Relaxed crystal structures

CaAg2 (Fd-3m), relaxed in r2SCAN:
{"group": "Fd-3m", "origin": 2, "cell": {"a": 8.097}, "sites": [["Ca", "8a", 0.125, 0.125, 0.125], ["Ag", "16d", 0.5, 0.5, 0.5]]}
